Relaxed structures: Pnnm PtGe2(101) on Pm-3m ScRh3(100)

2 cells of PtGe2(101) on 5 of ScRh3(100), with [11-1] along [012]; the film is strained by −1.0% and −4.8% in the plane and +2.8% along its normal. The learned potential PET-MAD placed the film on the substrate, for up to three pairs of terminations. DFT then relaxed up to 6 Å on each side of the interface, with the rest of the substrate held and the rest of the film rigid, and the same atoms of each slab alone.

The interface (40 Ge, 20 Pt, 45 Rh and 15 Sc atoms), relaxed in r2SCAN+rVV10:
120
Lattice="3.8909 7.7817 0 -7.7817 3.8909 0 0 0 38.4" pbc="T T F"
Rh -1.944 1.946 7.713
Sc -7.779 3.891 7.686
Sc -3.888 3.891 7.686
Sc 0.003 3.891 7.686
Rh -5.835 5.836 7.713
Rh -1.944 5.836 7.713
Rh 1.947 5.836 7.713
Sc -3.888 7.782 7.686
Sc 0.003 7.782 7.686
Rh -1.944 9.727 7.713
Rh -3.891 1.946 9.596
Rh 0 1.946 9.596
Rh -5.836 3.89 9.596
Rh -1.945 3.89 9.596
Rh 1.946 3.891 9.596
Rh -3.891 5.837 9.596
Rh 0 5.837 9.596
Rh -1.945 7.781 9.596
Rh 1.946 7.781 9.596
Rh -3.891 9.728 9.596
Sc -0.002 0.003 11.541
Rh -1.946 1.947 11.524
Sc -3.893 3.894 11.541
Sc -0.002 3.894 11.541
Rh -5.837 5.838 11.524
Rh -1.946 5.838 11.524
Rh 1.945 5.838 11.524
Sc -3.893 7.784 11.541
Sc -0.002 7.784 11.541
Rh -1.946 9.729 11.524
Rh -0.002 1.943 13.473
Rh -3.889 1.955 13.46
Rh -5.846 3.912 13.483
Rh -1.947 3.878 13.462
Rh 1.95 3.903 13.462
Rh -3.894 5.836 13.451
Rh -0.003 5.848 13.489
Rh -1.951 7.783 13.476
Rh 1.939 7.777 13.466
Rh -3.893 9.721 13.477
Rh -1.949 1.965 15.405
Sc -3.866 3.899 15.383
Sc 0.028 3.909 15.362
Rh -5.834 5.839 15.391
Rh -1.951 5.813 15.36
Rh 1.959 5.845 15.445
Sc -3.934 7.743 15.41
Sc 3.816 7.765 15.4
Sc 0.042 7.851 15.394
Rh -1.949 9.745 15.355
Rh 0.036 1.997 17.215
Rh -5.829 3.875 17.171
Rh -0.031 5.836 17.18
Rh -1.989 7.796 17.18
Rh -2.005 3.924 17.416
Rh -3.886 9.751 17.445
Rh -3.758 1.933 17.498
Rh -4.101 5.813 17.644
Rh 1.791 7.723 17.603
Rh -5.73 7.876 17.644
Ge 0.011 0.204 18.792
Ge 0.035 3.806 18.845
Ge -1.954 6.035 18.81
Ge -1.817 9.626 18.845
Pt -1.592 2.031 19.496
Pt -3.476 7.864 19.555
Ge -3.09 3.955 19.84
Pt -5.499 4.113 19.786
Ge 2.744 5.86 19.782
Pt 0.35 6.053 19.787
Ge -5.477 6.533 19.845
Ge 0.34 8.476 19.879
Ge -0.623 1.603 21.718
Ge -2.561 7.429 21.769
Ge -0.208 4.978 21.887
Ge -2.159 10.805 21.869
Pt -4.086 9.364 22.148
Pt -2.135 3.526 22.167
Pt -5.996 5.528 22.194
Pt -0.151 7.477 22.2
Ge -3.593 5.461 22.731
Ge 2.259 7.418 22.72
Ge -4.022 2.092 22.756
Ge 1.819 4.037 22.758
Ge -1.074 2.893 24.402
Ge -6.47 4.307 24.38
Ge -0.633 6.252 24.38
Ge -3.02 8.73 24.402
Pt 1.338 2.86 24.908
Pt -2.556 4.809 24.912
Pt 3.281 6.754 24.912
Pt -0.607 8.696 24.908
Ge -4.474 3.358 25.433
Ge 1.362 5.303 25.433
Ge -4.033 6.727 25.416
Ge 1.803 8.672 25.416
Ge 0.847 1.768 27.116
Ge -1.508 4.23 27.125
Ge -1.099 7.604 27.116
Ge -3.453 10.066 27.125
Pt 0.903 4.177 27.606
Pt -2.996 6.123 27.609
Pt 2.84 8.068 27.609
Pt -1.042 10.013 27.606
Ge -2.516 2.238 28.138
Ge -4.937 4.675 28.147
Ge 0.899 6.62 28.147
Ge -4.461 8.075 28.138
Ge -0.285 0.637 30.021
Ge 0.072 4.001 30.02
Ge -2.23 6.473 30.021
Ge -1.874 9.837 30.02
Pt -1.805 2.508 30.473
Pt -5.671 4.462 30.477
Pt 0.165 6.407 30.477
Pt -3.75 8.344 30.473
Ge -3.275 4.385 30.728
Ge 2.561 6.331 30.728
Ge -5.623 6.846 30.73
Ge 0.213 8.792 30.73

The strained slab of Pnnm PtGe2(101) alone (40 Ge and 20 Pt atoms), relaxed in r2SCAN+rVV10:
60
Lattice="3.8909 7.7817 0 -7.7817 3.8909 0 0 0 25.6" pbc="T T F"
Ge 0.524 2.75 7.05
Ge -1.421 8.587 7.049
Ge -1.826 5.21 7.051
Ge -3.771 11.046 7.054
Pt -1.354 1.272 7.269
Pt -5.271 3.208 7.266
Pt 0.565 5.153 7.265
Pt -3.3 7.108 7.269
Ge -2.896 3.135 7.733
Ge -5.157 5.623 7.733
Ge 0.68 7.569 7.732
Ge -4.842 8.971 7.733
Ge -0.63 1.622 9.592
Ge -6.059 3.049 9.587
Ge -0.223 4.995 9.586
Ge -2.576 7.458 9.591
Pt -2.149 3.539 10.129
Pt -5.998 5.497 10.128
Pt -0.162 7.443 10.128
Pt -4.095 9.375 10.129
Ge -4.054 2.073 10.598
Ge 1.782 4.019 10.598
Ge -3.593 5.47 10.591
Ge 2.243 7.415 10.591
Ge -1.071 2.895 12.297
Ge -6.466 4.308 12.274
Ge -0.63 6.253 12.274
Ge -3.016 8.731 12.297
Pt 1.341 2.861 12.802
Pt -2.552 4.81 12.806
Pt 3.284 6.755 12.806
Pt -0.604 8.697 12.802
Ge -4.471 3.359 13.327
Ge 1.365 5.304 13.327
Ge -4.03 6.728 13.31
Ge 1.807 8.674 13.31
Ge 0.85 1.769 15.011
Ge -1.505 4.231 15.02
Ge -1.096 7.606 15.011
Ge -3.45 10.067 15.02
Pt 0.906 4.178 15.501
Pt -2.993 6.124 15.504
Pt 2.843 8.069 15.504
Pt -1.039 10.015 15.501
Ge -2.512 2.24 16.032
Ge -4.934 4.676 16.041
Ge 0.902 6.622 16.041
Ge -4.458 8.076 16.032
Ge -0.282 0.638 17.915
Ge 0.075 4.002 17.914
Ge -2.227 6.474 17.915
Ge -1.87 9.839 17.914
Pt -1.801 2.509 18.367
Pt -5.668 4.463 18.371
Pt 0.169 6.409 18.371
Pt -3.747 8.345 18.367
Ge -3.272 4.386 18.623
Ge 2.564 6.332 18.623
Ge -5.62 6.847 18.624
Ge 0.216 8.793 18.624

The interface (40 Ge, 20 Pt, 45 Rh and 15 Sc atoms), relaxed in r2SCAN+rVV10:
120
Lattice="3.8909 7.7817 0 -7.7817 3.8909 0 0 0 38.4" pbc="T T F"
Rh -3.889 1.945 7.58
Rh 0.002 1.945 7.58
Rh -5.834 3.884 7.581
Rh -1.943 3.884 7.581
Rh -3.889 5.836 7.58
Rh 0.002 5.836 7.58
Rh -5.834 7.775 7.581
Rh -1.943 7.775 7.581
Rh 1.948 7.775 7.581
Rh -3.889 9.727 7.58
Rh -1.945 1.944 9.407
Sc -7.779 3.893 9.432
Sc -3.889 3.893 9.432
Sc 0.002 3.893 9.432
Rh -5.835 5.835 9.407
Rh -1.944 5.835 9.407
Rh 1.946 5.835 9.407
Sc -3.889 7.784 9.432
Sc 0.002 7.784 9.432
Rh -1.945 9.726 9.407
Rh -3.889 1.944 11.354
Rh 0.001 1.944 11.354
Rh -5.836 3.887 11.354
Rh -1.945 3.887 11.354
Rh -3.889 5.835 11.354
Rh 0.001 5.835 11.354
Rh -5.836 7.778 11.354
Rh -1.945 7.778 11.354
Rh 1.946 7.778 11.354
Rh -3.889 9.726 11.354
Rh -1.948 1.938 13.269
Sc -3.885 3.901 13.293
Sc 0.008 3.897 13.298
Rh -5.83 5.844 13.281
Rh -1.948 5.833 13.281
Rh 1.96 5.833 13.285
Sc -3.878 7.775 13.303
Sc -0.016 7.78 13.312
Rh -1.943 9.725 13.279
Sc -3.875 11.653 13.296
Rh -0.031 1.921 15.184
Rh -3.872 1.984 15.238
Rh -5.816 3.875 15.207
Rh -1.947 3.899 15.226
Rh 0.005 5.846 15.226
Rh -5.806 7.757 15.238
Rh 1.957 7.77 15.218
Rh -3.879 5.838 15.279
Rh -1.974 7.76 15.269
Rh -3.897 9.668 15.266
Sc 0.003 3.876 16.962
Sc 0.079 7.825 16.988
Rh -5.95 5.696 17.129
Sc 3.806 7.731 17.065
Rh -1.93 9.733 17.09
Sc -3.709 3.981 17.154
Rh -1.959 1.937 17.302
Rh 1.961 5.779 17.284
Rh -1.883 5.965 17.305
Sc -4.075 7.652 17.268
Ge -5.708 3.707 18.991
Ge 0.151 5.78 19.005
Ge -1.925 8.059 18.985
Ge -0.103 2.07 19.059
Pt -1.602 4.057 19.322
Pt -3.646 9.848 19.276
Pt -5.477 6.082 19.722
Pt 0.413 8.094 19.736
Ge -3.553 2.733 19.922
Ge 2.239 4.616 19.87
Ge -3.045 5.988 19.948
Ge 2.815 7.87 20.115
Ge -2.722 9.753 21.646
Ge -0.748 3.864 21.685
Ge -6.122 5.233 21.929
Ge -0.287 7.205 21.908
Pt 1.694 3.825 22.218
Pt -0.263 9.687 22.263
Pt -2.207 5.786 22.365
Pt 3.597 7.744 22.468
Ge -1.748 1.913 22.817
Ge -3.668 7.742 22.785
Ge -4.089 4.306 22.851
Ge 1.722 6.221 22.854
Ge 1.243 2.695 24.503
Ge -1.143 5.172 24.525
Ge -0.703 8.531 24.503
Ge -3.089 11.009 24.525
Pt -0.68 1.252 25.034
Pt -4.568 3.193 25.03
Pt 1.269 5.139 25.03
Pt -2.625 7.088 25.034
Ge -2.157 3.17 25.538
Ge -4.102 9.006 25.538
Ge -4.544 5.636 25.555
Ge 1.293 7.582 25.555
Ge 0.777 4.047 27.239
Ge -7.414 4.563 27.248
Ge -1.577 6.509 27.248
Ge -1.168 9.883 27.239
Pt -1.12 2.565 27.732
Pt -5.003 4.511 27.729
Pt 0.834 6.456 27.729
Pt -3.066 8.402 27.732
Ge -2.585 4.517 28.26
Ge -5.007 6.954 28.269
Ge 0.83 8.899 28.269
Ge -4.53 10.354 28.26
Ge -0.354 2.916 30.143
Ge -5.834 4.335 30.142
Ge 0.003 6.28 30.142
Ge -2.3 8.752 30.143
Pt -1.874 4.787 30.595
Pt -5.74 6.741 30.6
Pt 0.096 8.686 30.6
Pt -3.819 10.623 30.595
Ge -1.399 0.828 30.851
Ge -3.747 3.289 30.852
Ge 2.089 5.234 30.852
Ge -3.345 6.664 30.851
